Relaxed structures: Fe3InSn2

In Fe3InSn2, a fraction x of the Sn atoms was replaced by Pb. Every composition used one cell of 12 atoms with 4 of these sites, and the atoms and the lattice relaxed.

Fe3InSn2 (Cmmm), spin-polarized, not the ground state, relaxed in r2SCAN:
{"group": "Cmmm", "cell": {"a": 5.312, "b": 9.205, "c": 4.455}, "sites": [["Fe", "2b", 0, 0.5, 0], ["Fe", "4e", 0.25, 0.25, 0], ["In", "2a", 0, 0, 0], ["Sn", "4j", 0, 0.3333, 0.5]]}

Fe3InSn2 (started in Cmmm), spin-polarized, not the ground state, relaxed in PBEsol:
{"group": "P6/mmm", "cell": {"a": 5.233, "c": 4.337}, "sites": [["Fe", "3f", 0, 0.5, 0], ["In", "1a", 0, 0, 0], ["Sn", "2d", "1/3", "2/3", 0.5]]}

Fe3InSn2 (Cmmm), spin-polarized, not the ground state, relaxed in HSE06:
{"group": "Cmmm", "cell": {"a": 5.421, "b": 9.384, "c": 4.548}, "sites": [["Fe", "2b", 0, 0.5, 0], ["Fe", "4e", 0.25, 0.25, 0], ["In", "2a", 0, 0, 0], ["Sn", "4j", 0, 0.3333, 0.5]]}

Fe6In2Sn3Pb (Imm2), spin-polarized, not the ground state, relaxed in PBEsol:
{"group": "Imm2", "cell": {"a": 5.252, "b": 8.762, "c": 9.099}, "sites": [["Fe", "4d", 0, 0.2478, 0.503], ["Fe", "8e", 0.2455, 0.2523, 0.7484], ["In", "4d", 0, 0.2507, 0], ["Pb", "2b", 0, 0.5, 0.3341], ["Sn", "2a", 0, 0, 0.3327], ["Sn", "2a", 0, 0, 0.6643], ["Sn", "2b", 0, 0.5, 0.6691]]}

Fe6In2Sn3Pb (Imm2), spin-polarized, not the ground state, relaxed in HSE06:
{"group": "Imm2", "cell": {"a": 5.452, "b": 9.2, "c": 9.433}, "sites": [["Fe", "4d", 0, 0.2517, 0.4978], ["Fe", "8e", 0.2467, 0.2476, 0.2511], ["In", "4d", 0, 0.2504, 0], ["Pb", "2a", 0, 0, 0.6665], ["Sn", "2a", 0, 0, 0.3299], ["Sn", "2b", 0, 0.5, 0.3363], ["Sn", "2b", 0, 0.5, 0.6672]]}

Fe3InSnPb (Amm2), spin-polarized, relaxed in r2SCAN:
{"group": "Amm2", "cell": {"a": 4.566, "b": 5.376, "c": 9.32}, "sites": [["Fe", "2a", 0, 0, 0.4945], ["Fe", "4d", 0, 0.2416, 0.2527], ["In", "2a", 0, 0, 0.9999], ["Pb", "2b", 0.5, 0, 0.6667], ["Sn", "2b", 0.5, 0, 0.3335]]}

Fe3InSnPb (Amm2), spin-polarized, relaxed in PBEsol:
{"group": "Amm2", "cell": {"a": 4.424, "b": 5.281, "c": 9.149}, "sites": [["Fe", "2a", 0, 0, 0.4932], ["Fe", "4d", 0, 0.2399, 0.2534], ["In", "2a", 0, 0, 0], ["Pb", "2b", 0.5, 0, 0.6667], ["Sn", "2b", 0.5, 0, 0.3333]]}

Fe6In2SnPb3 (Imm2), spin-polarized, not the ground state, relaxed in PBEsol:
{"group": "Imm2", "cell": {"a": 5.295, "b": 8.954, "c": 9.171}, "sites": [["Fe", "4d", 0, 0.2527, 0.5041], ["Fe", "8e", 0.2439, 0.2528, 0.748], ["In", "4d", 0, 0.2492, 0], ["Pb", "2a", 0, 0, 0.3312], ["Pb", "2a", 0, 0, 0.666], ["Pb", "2b", 0, 0.5, 0.3352], ["Sn", "2b", 0, 0.5, 0.6672]]}

Fe6In2SnPb3 (Imm2), spin-polarized, not the ground state, relaxed in HSE06:
{"group": "Imm2", "cell": {"a": 5.507, "b": 9.411, "c": 9.514}, "sites": [["Fe", "4d", 0, 0.248, 0.4975], ["Fe", "8e", 0.2461, 0.2474, 0.2513], ["In", "4d", 0, 0.2496, 0], ["Pb", "2a", 0, 0, 0.6648], ["Pb", "2b", 0, 0.5, 0.3332], ["Pb", "2b", 0, 0.5, 0.6694], ["Sn", "2a", 0, 0, 0.3326]]}

Fe3InPb2 (Cmmm), spin-polarized, relaxed in r2SCAN:
{"group": "Cmmm", "cell": {"a": 5.424, "b": 9.386, "c": 4.705}, "sites": [["Fe", "2b", 0, 0.5, 0], ["Fe", "4e", 0.25, 0.25, 0], ["In", "2a", 0, 0, 0], ["Pb", "4j", 0, 0.3332, 0.5]]}

Fe3InPb2 (Cmmm), spin-polarized, relaxed in PBEsol:
{"group": "Cmmm", "cell": {"a": 5.317, "b": 9.203, "c": 4.534}, "sites": [["Fe", "2b", 0, 0.5, 0], ["Fe", "4e", 0.25, 0.25, 0], ["In", "2a", 0, 0, 0], ["Pb", "4j", 0, 0.3333, 0.5]]}

Fe3InPb2 (Cmmm), spin-polarized, relaxed in HSE06:
{"group": "Cmmm", "cell": {"a": 5.527, "b": 9.562, "c": 4.761}, "sites": [["Fe", "2b", 0, 0.5, 0], ["Fe", "4e", 0.25, 0.25, 0], ["In", "2a", 0, 0, 0], ["Pb", "4j", 0, 0.3331, 0.5]]}
